Relaxed point defects in KNaAl2Si2Te2Se6 (P1)

Each is one defect in a periodic cell, named by the atoms that it adds and removes. Nearby atoms may have rearranged, and its site needn't be the most stable one. Unless it was free, the lattice is the bulk crystal's, which may come from another functional.

K in place of one Se atom (Al8K5Na4Se23Si8Te8, charge -2, atomic moments summing to 0.5 μB), relaxed in r2SCAN+rVV10:
56
Lattice="-0.2256 0.2274 12.3241 7.7255 -8.0557 6.1792 8.2306 8.2876 6.1624" pbc="T T T"
Se 2.652 -1.114 3.108
Al 3.896 0.156 4.738
Na 4.212 4.051 5.255
Se 6.331 -5.099 6.143
Se 6.841 2.892 6.122
Se 5.116 -1.128 6.339
Se 2.597 1.433 6.31
K 7.904 0.191 7.746
Al 8.01 4.247 7.699
Al 7.639 -3.981 7.832
Si 3.883 0.189 7.764
Se 10.577 -1.101 9.084
Se 2.709 -1.115 9.258
Te 5.197 1.715 9.31
Se 6.762 5.599 9.318
Se 6.42 -2.626 9.388
Se 9.207 3.009 9.408
Se 8.857 -5.266 9.455
Na 11.923 4.214 10.678
Si 7.641 -3.898 10.843
Al 12.008 -0.075 10.751
Si 7.974 4.309 10.821
Al 3.783 0.24 10.929
Se 13.553 -1.636 11.425
Se 6.273 -4.978 12.344
Te 9.169 -2.586 12.346
Se 6.603 3.189 12.278
Se 10.861 1.087 12.442
Se 2.413 1.519 12.424
Te 9.537 5.574 12.361
Se 4.985 -0.985 12.592
K 15.564 0.169 13.431
Si 12.21 -0.232 13.933
Si 3.675 0.34 13.919
K 7.956 0.305 13.937
Al 7.599 -3.876 14.007
Al 7.922 4.273 14.124
K 7.696 7.639 15.332
Te 5.045 1.853 15.408
Se 6.332 -2.524 15.537
Se 10.539 -1.145 15.529
Te 13.14 1.819 15.495
Se 8.727 -5.208 15.64
Se 9.246 2.859 15.571
Si 7.782 4.359 16.695
Na 11.762 4.232 16.883
Si 7.533 -3.806 17.005
Na 11.815 -3.461 16.977
Al 11.697 0.301 16.988
K 15.729 0.398 17.3
Te 9.384 5.7 18.367
Te 9.025 -2.503 18.539
Se 10.371 1.591 18.504
Se 12.958 -0.93 18.695
Si 11.602 0.397 19.998
Te 12.926 1.944 21.457

K in place of one Te atom (Al8K5Na4Se24Si8Te7, charge +1), relaxed in r2SCAN+rVV10:
56
Lattice="-0.2256 0.2274 12.3241 7.7255 -8.0557 6.1792 8.2306 8.2876 6.1624" pbc="T T T"
Se 2.566 -1.489 2.946
Al 3.893 -0.059 4.322
Se 2.768 1.382 5.931
Se 6.461 -5.188 5.993
Se 5.236 -1.091 6.05
Se 6.837 2.94 6.051
Na 4.156 4.036 6.698
Si 3.963 0.173 7.501
K 8.206 8.278 7.509
K -0.056 0.139 7.554
Al 7.688 -4.006 7.684
K 7.974 0.136 7.717
Al 8.134 4.157 7.695
Se 10.703 -1.171 9.12
Se 2.753 -1.03 9.068
Te 5.216 1.687 9.125
Se 6.831 5.492 9.228
Se 8.876 -5.334 9.295
Se 6.436 -2.704 9.252
Se 9.294 2.889 9.36
Na 12.102 4.236 10.58
Si 7.701 -3.96 10.694
Si 8.047 4.242 10.72
Al 11.877 0.061 10.812
Na 3.868 -3.924 10.854
Al 3.837 0.233 10.861
Se 6.389 -5.095 12.205
Te 9.157 -2.543 12.173
Se 6.647 3.139 12.195
Te 9.567 5.537 12.249
Se 10.576 1.361 12.339
Se 13.083 -1.206 12.459
Se 5.003 -1.087 12.498
Se 2.654 1.501 12.537
Si 11.829 0.164 13.82
Al 7.639 -3.858 13.852
K 7.706 0.259 13.905
Al 7.99 4.271 13.87
Si 3.799 0.141 14.086
K 3.936 4.058 14.375
Se 10.58 -1.075 15.32
Te 13.189 1.651 15.318
Se 6.348 -2.584 15.415
Se 6.696 5.584 15.412
Se 8.904 -5.112 15.477
Se 9.082 2.897 15.494
Na 11.819 -3.555 16.699
Si 7.608 -3.835 16.86
Si 7.913 4.302 16.859
Al 11.771 0.233 16.966
Te 9.434 5.661 18.316
Te 9.063 -2.466 18.382
Se 10.529 1.562 18.51
Se 12.992 -1.056 18.589
Si 11.744 0.299 19.975
Te 13.122 1.719 21.523

K in place of one Te atom (Al8K5Na4Se24Si8Te7, charge +3), relaxed in r2SCAN+rVV10:
56
Lattice="-0.2256 0.2274 12.3241 7.7255 -8.0557 6.1792 8.2306 8.2876 6.1624" pbc="T T T"
Se 2.572 -1.514 2.942
Al 3.238 -0.544 4.973
Se 6.514 -5.23 5.957
Se 6.963 3.151 6.045
Se 2.652 1.438 6.081
Se 5.176 -1.092 6.17
Na 4.095 4.197 6.802
Al 7.732 -4.038 7.644
K 7.991 0.133 7.605
Si 3.956 0.25 7.601
Al 8.218 4.217 7.788
Se 10.637 -1.116 9.123
Se 2.702 -0.972 9.08
Te 5.282 1.8 9.102
Se 6.488 -2.673 9.158
Se 8.88 -5.353 9.297
Se 6.951 5.611 9.264
Se 9.31 2.881 9.416
Na 3.997 -3.867 10.335
Si 7.686 -3.94 10.657
Al 3.905 0.301 10.702
Si 8.15 4.331 10.724
Al 11.861 0.079 10.799
Na 12.148 3.877 10.797
Se 6.314 -5.021 12.145
Te 9.098 -2.487 12.138
Te 9.779 5.605 12.221
Se 5.02 -1.181 12.275
Se 6.776 3.33 12.279
Se 13.073 -1.203 12.436
Se 2.497 1.359 12.383
Se 10.598 1.401 12.353
Si 3.066 -0.641 13.219
K 15.815 0.236 13.605
K 7.606 -7.807 13.658
Al 7.58 -3.822 13.809
Si 11.85 0.178 13.818
Al 8.063 4.508 13.924
K 7.748 0.292 13.988
K 3.92 4.193 14.486
Se 10.595 -1.067 15.303
Te 13.233 1.623 15.327
Se 8.882 -5.107 15.375
Se 6.31 -2.577 15.421
Se 9.206 3.119 15.479
Se 6.848 5.86 15.476
Si 7.62 -3.85 16.798
Na 11.908 -3.361 16.762
Si 8.021 4.492 16.84
Al 11.772 0.239 16.969
Te 9.11 -2.523 18.334
Se 10.508 1.562 18.487
Te 9.795 5.504 18.469
Se 12.976 -1.053 18.611
Si 11.705 0.317 19.973
Te 13.121 1.71 21.502

K in place of one Te atom (Al8K5Na4Se24Si8Te7, charge -1), loosely relaxed in r2SCAN+rVV10:
56
Lattice="-0.2256 0.2274 12.3241 7.7255 -8.0557 6.1792 8.2306 8.2876 6.1624" pbc="T T T"
K 0.125 -0.023 1.446
Se 2.826 -1.273 2.897
Al 3.96 0.621 4.278
Na 4.025 -3.469 4.43
Se 6.482 -5.189 5.963
Se 6.82 2.94 6.015
Se 5.111 -0.953 6.058
Se 2.462 1.46 6.289
Na 4.094 3.913 6.899
Si 3.818 0.159 7.536
K 7.919 0.078 7.623
Al 7.733 -4.048 7.662
Al 8.076 4.128 7.705
Se 10.718 -1.192 9.117
Se 2.654 -1.116 9.083
Te 5.225 1.586 9.122
Se 6.468 -2.703 9.171
Se 6.729 5.435 9.217
Se 8.885 -5.352 9.307
Se 9.223 2.858 9.374
Na 3.869 -3.712 10.607
Si 7.68 -3.961 10.663
Si 7.983 4.231 10.712
Al 3.862 0.072 10.83
Al 11.858 0.083 10.805
Na 3.82 3.848 10.822
Te 9.165 -2.556 12.136
Se 6.367 -5.085 12.18
Se 5.038 -1.423 12.174
Se 6.644 3.132 12.25
Te 9.494 5.617 12.169
Se 10.557 1.361 12.348
Se 13.083 -1.187 12.437
Se 2.81 1.467 12.453
Al 7.645 -3.867 13.814
Si 11.812 0.149 13.812
K 7.623 0.239 13.789
K 8.076 8.399 13.84
Al 8.015 4.317 13.863
Si 4.24 0.155 13.99
K 4.044 3.813 14.649
Se 10.584 -1.102 15.306
Te 13.182 1.631 15.307
Se 8.878 -5.164 15.429
Se 6.436 -2.534 15.401
Se 6.738 5.622 15.431
Se 9.124 2.957 15.489
Si 7.647 -3.841 16.838
Si 7.951 4.34 16.895
Al 11.766 0.196 16.956
Te 9.139 -2.524 18.386
Te 9.462 5.642 18.429
Se 10.493 1.52 18.481
Se 12.991 -1.046 18.601
Si 11.728 0.304 19.965
Te 13.023 1.808 21.51

K in place of one Te atom (Al8K5Na4Se24Si8Te7, charge +2, atomic moments summing to 0.5 μB), relaxed in r2SCAN+rVV10:
56
Lattice="-0.2256 0.2274 12.3241 7.7255 -8.0557 6.1792 8.2306 8.2876 6.1624" pbc="T T T"
K 0.015 0.023 1.252
Se 2.766 -1.367 2.835
Al 3.14 -0.632 5.022
Se 6.461 -5.215 5.988
Se 6.872 2.985 5.999
Se 2.56 1.359 6.142
Se 5.088 -1.158 6.249
Na 4.181 4.12 6.761
Al 7.682 -4.026 7.682
K 7.945 0.126 7.663
Si 3.883 0.2 7.666
Al 8.179 4.174 7.651
Se 10.641 -1.142 9.128
Te 5.23 1.765 9.109
Se 6.432 -2.707 9.236
Se 2.658 -0.987 9.2
Se 6.913 5.541 9.2
Se 8.863 -5.347 9.308
Se 9.341 2.89 9.309
Na 3.822 -3.955 10.526
Na 12.182 4.019 10.537
Si 8.124 4.268 10.64
Si 7.672 -3.969 10.698
Al 11.873 0.051 10.804
Al 3.874 0.297 10.822
Se 6.32 -5.066 12.195
Te 9.144 -2.57 12.178
Se 6.774 3.224 12.193
Te 9.732 5.529 12.173
Se 5.094 -1.105 12.338
Se 10.621 1.377 12.347
Se 13.116 -1.207 12.429
Se 2.726 1.599 12.483
Al 7.595 -3.866 13.849
Si 3.924 0.158 13.826
Si 11.872 0.151 13.811
K 8.089 8.414 13.75
K 7.791 0.264 13.929
Al 8.036 4.364 13.887
K 3.91 4.155 14.464
Se 10.612 -1.102 15.291
Te 13.251 1.593 15.329
Se 6.319 -2.583 15.426
Se 6.759 5.663 15.408
Se 8.861 -5.135 15.459
Se 9.187 3.007 15.457
Si 7.591 -3.847 16.847
Na 11.811 -3.505 16.761
Si 7.982 4.367 16.854
Al 11.777 0.205 16.957
Te 9.521 5.672 18.33
Te 9.04 -2.474 18.371
Se 10.506 1.531 18.476
Se 12.958 -1.098 18.601
Si 11.702 0.283 19.962
Te 13.117 1.682 21.495

Na in place of one Se atom (Al8K4Na5Se23Si8Te8, charge +1), relaxed in r2SCAN+rVV10:
56
Lattice="-0.2256 0.2274 12.3241 7.7255 -8.0557 6.1792 8.2306 8.2876 6.1624" pbc="T T T"
Se 2.65 -1.097 2.951
Na 3.758 -3.916 4.151
Al 3.823 0.166 4.623
Se 6.821 2.957 6.029
Se 6.333 -5.16 6.149
Se 5.026 -1.143 6.211
Se 2.544 1.457 6.179
Na 4.121 4.049 6.757
K 7.859 0.112 7.63
Si 3.782 0.158 7.62
Al 8.087 4.148 7.706
Al 7.409 -3.922 7.946
Se 2.532 -1.037 9.131
Te 5.155 1.669 9.118
Se 10.602 -1.148 9.159
Se 6.746 5.465 9.212
Se 6.175 -2.446 9.35
Se 9.237 2.873 9.372
Si 7.576 -3.977 10.459
Si 7.976 4.241 10.708
Al 11.827 0.072 10.836
Al 3.738 0.224 10.783
Se 6.301 -5.068 12.105
Te 9.102 -2.665 12.077
Se 6.611 3.157 12.218
Te 9.504 5.586 12.172
Se 2.514 1.593 12.321
Se 13.073 -1.225 12.425
Se 4.956 -1.034 12.414
Se 10.598 1.372 12.408
K 15.896 0.245 13.575
Al 7.554 -3.886 13.813
Si 11.839 0.106 13.84
K 7.796 0.199 13.811
Si 3.728 0.315 13.786
Al 7.973 4.317 13.851
Se 10.576 -1.173 15.299
Te 5.051 1.819 15.326
Te 13.219 1.528 15.399
Se 6.722 5.649 15.417
Se 8.755 -5.149 15.514
Se 6.323 -2.598 15.469
Se 9.153 3.01 15.472
Na 11.966 4.378 16.638
Na 11.698 -3.751 16.834
Si 7.923 4.34 16.867
Si 7.513 -3.88 16.962
Al 11.697 0.14 16.985
Te 9.438 5.649 18.383
Se 10.428 1.498 18.476
Te 8.968 -2.616 18.614
Se 12.882 -1.124 18.656
K 15.736 0.383 19.847
Si 11.64 0.303 19.987
Na 11.756 -3.385 20.568
Te 13.015 1.75 21.516

Na in place of one Se atom (Al8K4Na5Se23Si8Te8, charge +3), relaxed in r2SCAN+rVV10:
56
Lattice="-0.2256 0.2274 12.3241 7.7255 -8.0557 6.1792 8.2306 8.2876 6.1624" pbc="T T T"
Se 2.66 -1.139 3.022
Al 3.847 0.094 4.655
Se 5.943 -5.016 5.863
Se 6.922 2.929 6.116
Se 5.282 -1.014 6.348
Se 2.65 1.362 6.288
Na 4.245 3.931 6.43
Al 6.525 -3.106 7.125
Al 8.171 4.203 7.745
Si 3.9 0.192 7.81
K 8.06 0.273 7.861
Se 10.696 -1.303 9.081
Se 2.673 -1.064 9.242
Te 5.256 1.698 9.271
Se 6.92 5.573 9.268
Se 5.893 -2.714 9.409
Se 9.344 2.932 9.398
Na 11.982 4.319 9.963
Na 4.289 4.523 10.4
Al 11.838 -0.025 10.781
Si 8.114 4.303 10.763
Al 3.796 0.269 10.916
Si 7.159 -3.647 10.979
Te 9.05 -2.623 12.08
Se 6.705 3.196 12.219
Se 6.18 -5.132 12.272
Se 10.537 1.248 12.316
Te 9.684 5.539 12.281
Se 13.035 -1.324 12.409
Se 2.576 1.64 12.444
Se 4.992 -1.02 12.519
K 15.859 0.319 13.451
Si 11.781 0.032 13.784
K 8.097 8.282 13.825
Al 7.589 -3.94 13.919
Si 3.756 0.316 13.895
K 7.794 0.285 13.897
Al 8.049 4.312 13.89
Na 4.171 4.551 14.143
Se 6.333 -2.512 15.338
Se 10.523 -1.223 15.272
Te 13.164 1.509 15.287
Te 5.09 1.794 15.448
Se 6.734 5.603 15.446
Se 9.132 2.935 15.518
Se 8.727 -5.19 15.589
Na 11.64 4.002 16.721
Si 7.392 -3.843 16.877
Al 11.7 0.1 16.913
Si 7.949 4.321 16.904
Se 10.468 1.442 18.449
Te 9.479 5.681 18.371
Se 12.936 -1.172 18.548
Te 8.729 -2.575 18.604
Si 11.694 0.203 19.92
Te 13.03 1.655 21.468

Na in place of one Se atom (Al8K4Na5Se23Si8Te8, charge -1), relaxed in r2SCAN+rVV10:
56
Lattice="-0.2256 0.2274 12.3241 7.7255 -8.0557 6.1792 8.2306 8.2876 6.1624" pbc="T T T"
K 0.017 -0.019 1.377
Se 2.811 -1.005 3.002
Na 3.781 -3.896 3.777
Al 3.963 0.295 4.664
Se 6.41 -5.152 5.98
Se 2.704 1.582 6.246
Se 6.865 2.78 6.245
Se 5.182 -1.015 6.252
Na 4.34 4.09 7.079
Al 8.182 4.149 7.635
Al 7.682 -4.003 7.666
Si 3.945 0.271 7.684
K 7.989 0.114 7.813
Se 10.817 -1.259 9.099
Se 2.631 -0.966 9.123
Se 6.393 -2.699 9.22
Se 6.958 5.516 9.226
Se 8.881 -5.282 9.287
Te 5.301 1.724 9.288
Se 9.396 2.904 9.311
Si 7.655 -3.953 10.669
Si 8.201 4.283 10.723
Al 11.907 0.091 10.779
Al 3.768 0.287 10.826
Na 4.141 4.148 11.252
Te 9.92 5.521 12.064
Se 6.304 -5.041 12.174
Te 9.127 -2.543 12.152
Se 6.82 3.244 12.202
Se 10.638 1.384 12.303
Se 2.519 1.663 12.338
Se 13.154 -1.188 12.387
Se 5.015 -0.916 12.466
K 8.189 8.313 13.463
Al 7.584 -3.841 13.815
Si 11.864 0.138 13.769
Si 3.802 0.465 13.823
K 7.852 0.397 13.87
Al 8.085 4.72 13.991
Na 5.25 5.286 15.088
Se 10.643 -1.167 15.237
Te 13.193 1.615 15.318
Te 5.11 2.003 15.338
Se 8.79 -5.131 15.438
Se 6.326 -2.527 15.384
Se 9.112 3.019 15.501
Na 11.608 4.417 16.224
Si 7.571 4.388 16.716
Si 7.552 -3.814 16.835
Al 11.733 0.171 16.913
Te 9.313 5.732 18.216
Te 9.029 -2.459 18.35
Se 13.002 -1.095 18.536
Se 10.474 1.486 18.453
Si 11.751 0.28 19.9
Te 13.178 1.668 21.444

Na in place of one Se atom (Al8K4Na5Se23Si8Te8, charge -3), relaxed in r2SCAN+rVV10:
56
Lattice="-0.2256 0.2274 12.3241 7.7255 -8.0557 6.1792 8.2306 8.2876 6.1624" pbc="T T T"
K 0.214 0.056 1.463
Se 2.955 -1.026 2.985
Al 4.013 0.131 4.766
Se 6.65 -5.171 6.062
Se 2.508 1.245 6.332
Se 4.936 -1.415 6.406
Na 4.574 3.591 6.449
K 7.634 0.583 6.784
Al 7.485 4.163 7.623
Al 7.925 -3.966 7.7
Si 3.76 -0.024 7.766
Na 11.283 4.386 8.908
Se 10.693 -1.071 9.145
Te 5.28 1.394 9.194
Se 9.217 -5.217 9.287
Se 6.69 -2.674 9.261
Se 2.454 -1.145 9.285
Se 8.805 2.837 9.43
Se 6.442 5.536 9.582
Si 7.939 -3.931 10.695
Al 11.861 0.191 10.836
Na 4.054 3.927 10.757
Al 3.813 -0.009 10.917
Si 7.786 4.266 10.873
Se 6.616 -5.11 12.167
Te 9.411 -2.597 12.247
Se 4.968 -1.585 12.21
Te 9.458 5.579 12.208
Se 13.162 -1.028 12.435
Se 10.579 1.476 12.365
Se 2.897 1.537 12.451
Se 6.57 3.193 12.54
Si 11.872 0.282 13.811
Al 7.802 -3.874 13.851
Si 4.404 0.166 13.866
K 7.74 0.399 14.047
K 8.022 8.334 13.952
Al 8.086 4.359 14.09
Na 4.351 4.44 14.651
Se 10.644 -0.971 15.314
Te 13.289 1.718 15.34
Se 6.472 -2.603 15.388
Se 8.968 -5.17 15.513
Se 9.441 3.028 15.46
Se 6.874 5.617 15.716
Te 5.476 2.134 16.404
Na 11.721 4.558 16.715
Si 7.714 -3.827 16.87
Al 11.84 0.287 16.965
Si 7.886 3.954 17.275
Te 9.189 -2.392 18.337
Se 10.543 1.63 18.473
Se 12.997 -0.959 18.666
Te 9.419 5.641 18.74
Si 11.715 0.4 19.998
Te 12.994 1.954 21.514

Na in place of one Se atom (Al8K4Na5Se23Si8Te8, charge +2, atomic moments summing to 0.5 μB), relaxed in r2SCAN+rVV10:
56
Lattice="-0.2256 0.2274 12.3241 7.7255 -8.0557 6.1792 8.2306 8.2876 6.1624" pbc="T T T"
Se 2.653 -1.111 3.013
Al 3.865 0.097 4.655
Se 5.931 -5.009 5.872
Se 6.889 2.952 6.114
Se 2.65 1.374 6.263
Se 5.239 -1.042 6.356
Na 4.159 4.014 6.371
Al 6.513 -3.133 7.205
K 7.64 -7.9 7.29
Si 3.87 0.188 7.795
Al 8.14 4.21 7.75
K 8.026 0.232 7.892
Se 10.686 -1.298 9.131
Se 2.614 -1.034 9.233
Te 5.229 1.703 9.251
Se 6.883 5.559 9.287
Se 9.326 2.933 9.394
Se 6.038 -2.698 9.466
Na 11.998 4.326 9.965
Si 7.474 -4.064 10.677
Al 11.843 -0.012 10.814
Si 8.095 4.294 10.769
Al 3.776 0.269 10.896
Te 9.051 -2.688 12.1
Se 6.708 3.183 12.24
Se 6.2 -5.153 12.253
Te 9.664 5.545 12.274
Se 13.086 -1.276 12.437
Se 10.576 1.285 12.358
Se 2.581 1.663 12.434
Se 4.97 -1.033 12.488
K 8.056 8.352 13.718
Al 7.529 -3.919 13.849
Si 11.818 0.06 13.818
K 7.815 0.23 13.842
Si 3.761 0.316 13.869
Al 8.055 4.311 13.903
Na 4.133 4.541 14.173
Se 6.286 -2.501 15.339
Se 10.542 -1.193 15.288
Te 13.199 1.51 15.349
Te 5.114 1.775 15.428
Se 6.739 5.611 15.444
Se 9.171 2.968 15.539
Se 8.677 -5.163 15.573
Na 11.916 -3.56 16.573
Na 11.808 4.093 16.804
Si 7.361 -3.824 16.865
Al 11.703 0.108 16.949
Si 7.948 4.331 16.911
Te 9.457 5.695 18.391
Se 10.456 1.437 18.484
Te 8.705 -2.565 18.589
Se 12.904 -1.2 18.582
Si 11.679 0.196 19.958
Te 13.027 1.652 21.486

Na in place of one Se atom (Al8K4Na5Se23Si8Te8, charge -2, atomic moments summing to 0.4 μB), relaxed in r2SCAN+rVV10:
56
Lattice="-0.2256 0.2274 12.3241 7.7255 -8.0557 6.1792 8.2306 8.2876 6.1624" pbc="T T T"
K 0.217 0.111 1.483
Se 2.961 -1.005 2.974
Al 4.007 0.137 4.771
Se 6.622 -5.17 6.074
Se 2.479 1.22 6.334
Se 4.92 -1.44 6.383
Na 4.445 3.633 6.49
K 7.655 0.462 6.782
Al 7.813 4.204 7.645
Al 7.894 -3.965 7.711
Si 3.757 -0.044 7.741
Na 11.508 4.424 8.828
Te 5.287 1.407 9.132
Se 10.688 -1.093 9.159
Se 9.19 -5.205 9.309
Se 6.652 -2.672 9.269
Se 2.475 -1.152 9.284
Se 8.952 2.824 9.376
Se 6.537 5.438 9.415
Na 3.628 -3.732 10.468
Si 7.907 -3.92 10.712
Na 3.997 3.892 10.721
Si 7.842 4.212 10.832
Al 3.835 0.021 10.896
Al 11.861 0.153 10.857
Se 6.585 -5.099 12.181
Se 4.994 -1.53 12.213
Te 9.448 5.545 12.214
Te 9.373 -2.578 12.264
Se 10.582 1.435 12.398
Se 2.897 1.553 12.427
Se 13.165 -1.065 12.462
Se 6.58 3.15 12.462
Si 11.87 0.241 13.844
Al 7.776 -3.868 13.866
Si 4.4 0.211 13.86
K 8.028 8.348 13.945
K 7.73 0.38 14.078
Al 8.012 4.359 14.071
Na 4.204 4.407 14.668
Se 10.649 -1.011 15.35
Se 6.447 -2.601 15.411
Te 13.26 1.707 15.363
Se 8.949 -5.169 15.519
Se 9.295 3.091 15.607
Se 6.787 5.669 15.654
Te 5.442 2.202 16.484
Si 7.695 -3.834 16.886
Al 11.831 0.271 16.996
Si 7.801 4.133 17.271
Te 9.179 -2.408 18.353
Se 10.552 1.623 18.509
Se 12.996 -0.987 18.68
Te 9.467 5.744 18.673
Si 11.724 0.373 20.021
Te 13.013 1.907 21.547

Na in place of one Te atom (Al8K4Na5Se24Si8Te7, charge +1), relaxed in r2SCAN+rVV10:
56
Lattice="-0.2256 0.2274 12.3241 7.7255 -8.0557 6.1792 8.2306 8.2876 6.1624" pbc="T T T"
K 0.023 0.025 1.433
Se 2.575 -1.508 2.962
Na 3.88 -4.016 4.448
Al 3.915 -0.085 4.351
Se 2.783 1.367 5.949
Se 6.53 -5.216 5.992
Se 5.224 -1.138 6.093
Se 6.8 2.885 6.086
Na 4.17 4.055 6.682
Si 3.962 0.159 7.531
K -0.058 0.124 7.575
Al 7.747 -4 7.666
K 7.986 0.112 7.726
Al 8.104 4.167 7.676
Se 10.74 -1.189 9.093
Se 2.741 -1.012 9.109
Te 5.235 1.668 9.145
Se 6.478 -2.713 9.226
Se 6.814 5.496 9.221
Se 9.015 -5.261 9.28
Se 9.306 2.922 9.33
Si 7.765 -3.931 10.672
Si 8.034 4.237 10.706
Al 11.907 0.067 10.788
Al 3.847 0.248 10.9
Na 3.816 -3.986 11.137
Se 6.611 3.103 12.132
Se 6.464 -5.106 12.167
Te 9.177 -2.512 12.181
Se 10.589 1.369 12.297
Te 9.512 5.521 12.287
Se 13.131 -1.167 12.438
Se 4.981 -1.13 12.516
Se 2.752 1.56 12.623
Al 7.677 -3.868 13.841
Si 11.849 0.188 13.788
Al 7.885 4.227 13.849
K 7.695 0.253 13.897
Si 3.837 0.117 14.136
Se 10.61 -1.065 15.285
Te 13.172 1.706 15.289
Se 6.376 -2.617 15.418
Se 6.459 5.422 15.375
Se 8.942 -5.139 15.452
Se 9.009 2.889 15.482
Si 7.659 -3.865 16.844
Na 11.878 -3.574 16.75
Si 7.786 4.254 16.834
Al 11.787 0.248 16.929
Te 9.295 5.708 18.229
Te 9.111 -2.465 18.352
Se 10.527 1.562 18.483
Se 13.009 -1.037 18.554
Si 11.76 0.306 19.944
Na 11.4 -3.749 20.523
Te 13.121 1.745 21.485

Na in place of one Te atom (Al8K4Na5Se24Si8Te7, charge +3), loosely relaxed in r2SCAN+rVV10:
56
Lattice="-0.2256 0.2274 12.3241 7.7255 -8.0557 6.1792 8.2306 8.2876 6.1624" pbc="T T T"
Se 2.674 -1.018 3.094
Na 3.647 -3.785 4.199
Al 3.876 0.228 4.765
Se 6.478 -5.106 6.109
Se 6.801 3.07 6.116
Se 2.645 1.591 6.32
Se 5.052 -1.092 6.383
Na 4.296 4.146 7.278
K 7.698 -8.028 7.545
K 7.928 0.29 7.597
Al 7.771 -3.909 7.707
Si 3.85 0.264 7.765
Al 8.129 4.236 7.764
Se 10.709 -0.999 9.126
Se 2.569 -0.927 9.257
Te 5.245 1.711 9.295
Se 6.793 5.532 9.303
Se 8.906 -5.287 9.414
Se 6.386 -2.7 9.352
Se 9.287 2.938 9.407
Si 7.125 -4.474 10.419
Si 8.033 4.278 10.779
Al 11.862 0.157 10.863
Al 3.751 0.318 10.935
Na 4.226 4.371 11.05
Se 6.044 -5.235 12.214
Se 6.684 3.153 12.278
Te 9.559 5.602 12.273
Se 13.099 -1.152 12.413
Se 10.561 1.419 12.369
Se 4.935 -1.009 12.522
Se 2.556 1.698 12.477
Si 11.854 0.195 13.787
K 8.142 8.357 13.763
K 7.821 0.166 13.852
Si 3.76 0.368 13.921
Al 7.979 4.348 13.922
Al 6.707 -4.462 14.361
Se 10.676 -1.075 15.296
Te 13.139 1.77 15.314
Se 8.723 -5.034 15.434
Se 6.171 -2.511 15.544
Te 5.167 1.792 15.453
Se 6.738 5.723 15.463
Se 9.083 3.01 15.564
Na 11.598 4.542 16.168
Si 7.565 -3.73 16.948
Si 7.914 4.423 16.949
Al 11.779 0.273 16.96
Te 9.084 -2.365 18.406
Te 9.47 5.718 18.433
Se 10.513 1.622 18.465
Se 13.01 -0.975 18.606
Si 11.74 0.407 19.915
Na 11.778 -3.409 21.046
Te 13.106 1.859 21.509

Na in place of one Te atom (Al8K4Na5Se24Si8Te7, charge -1), relaxed in r2SCAN+rVV10:
56
Lattice="-0.2256 0.2274 12.3241 7.7255 -8.0557 6.1792 8.2306 8.2876 6.1624" pbc="T T T"
K 0.147 0.018 1.503
Se 2.872 -1.19 2.946
Al 3.957 0.693 4.32
Na 4.05 -3.365 4.553
Se 6.491 -5.156 5.982
Se 5.153 -0.891 6.054
Se 6.831 2.863 6.061
Se 2.359 1.339 6.282
Na 4.052 3.759 6.536
Si 3.803 0.144 7.54
Al 7.772 -4.005 7.657
K 7.943 0.09 7.721
Al 8.067 4.152 7.688
Se 2.699 -1.15 9.109
Se 10.745 -1.182 9.11
Te 5.177 1.627 9.097
Se 6.486 -2.708 9.193
Se 6.727 5.454 9.204
Se 9.007 -5.267 9.275
Se 9.276 2.931 9.346
Si 7.745 -3.947 10.654
Si 7.983 4.247 10.689
Na 3.888 -3.756 10.783
Al 3.882 0.102 10.836
Al 11.856 0.117 10.794
Na 3.826 3.955 10.789
Se 6.438 -5.117 12.148
Te 9.196 -2.55 12.168
Se 5.049 -1.396 12.199
Se 6.638 3.074 12.167
Te 9.426 5.633 12.212
Se 10.549 1.38 12.347
Se 13.102 -1.141 12.42
Se 2.844 1.511 12.464
Al 7.664 -3.889 13.814
K 7.658 0.223 13.818
Si 11.825 0.176 13.802
Al 7.93 4.251 13.831
Si 4.277 0.176 13.987
K 8.035 8.324 14.037
Na 4.191 3.318 14.69
Se 10.605 -1.071 15.307
Te 13.179 1.679 15.296
Se 6.421 -2.553 15.373
Se 6.481 5.394 15.388
Se 8.874 -5.161 15.461
Se 9.08 2.936 15.466
Si 7.641 -3.815 16.84
Si 7.841 4.266 16.855
Al 11.776 0.24 16.953
Te 9.328 5.691 18.303
Te 9.128 -2.467 18.356
Se 10.483 1.552 18.476
Se 13.007 -0.988 18.595
Si 11.724 0.338 19.964
Te 12.994 1.872 21.501

Na in place of one Te atom (Al8K4Na5Se24Si8Te7, charge +2, atomic moments summing to 0.5 μB), relaxed in r2SCAN+rVV10:
56
Lattice="-0.2256 0.2274 12.3241 7.7255 -8.0557 6.1792 8.2306 8.2876 6.1624" pbc="T T T"
K 0.075 0.052 1.363
Se 2.777 -1.421 2.84
Al 3.12 -0.669 5.026
Se 6.554 -5.238 6
Se 6.842 2.917 6.016
Se 2.549 1.317 6.158
Se 5.059 -1.219 6.257
Na 4.206 4.114 6.627
Al 8.139 4.168 7.631
Al 7.761 -4.003 7.672
K 7.951 0.112 7.675
Si 3.875 0.159 7.676
Se 10.68 -1.135 9.114
Te 5.229 1.715 9.115
Se 6.487 -2.721 9.229
Se 2.662 -1.016 9.226
Se 6.865 5.533 9.175
Se 9.055 -5.242 9.283
Se 9.333 2.917 9.291
Si 8.083 4.268 10.618
Si 7.774 -3.941 10.68
Al 11.914 0.076 10.788
Al 3.878 0.275 10.849
Na 12.126 3.925 10.835
Se 6.717 3.199 12.134
Se 6.448 -5.103 12.155
Te 9.186 -2.524 12.195
Te 9.627 5.553 12.195
Se 5.067 -1.178 12.343
Se 10.634 1.395 12.323
Se 13.161 -1.156 12.422
Se 2.813 1.618 12.546
Al 7.656 -3.877 13.841
Si 11.898 0.189 13.799
Si 3.958 0.11 13.862
K 7.758 0.262 13.915
Al 7.925 4.323 13.866
K 8.089 8.384 13.855
Se 10.63 -1.063 15.27
Te 13.254 1.647 15.326
Se 6.344 -2.628 15.413
Se 9.119 3.002 15.433
Se 6.552 5.536 15.38
Se 8.924 -5.141 15.455
Na 11.816 -3.542 16.704
Si 7.642 -3.856 16.831
Si 7.871 4.323 16.827
Al 11.788 0.233 16.942
Na 12.045 4.303 16.908
Te 9.084 -2.442 18.339
Te 9.392 5.704 18.26
Se 10.51 1.563 18.459
Se 12.965 -1.069 18.592
Si 11.717 0.322 19.945
Na 11.408 -3.557 20.495
Te 13.101 1.754 21.468
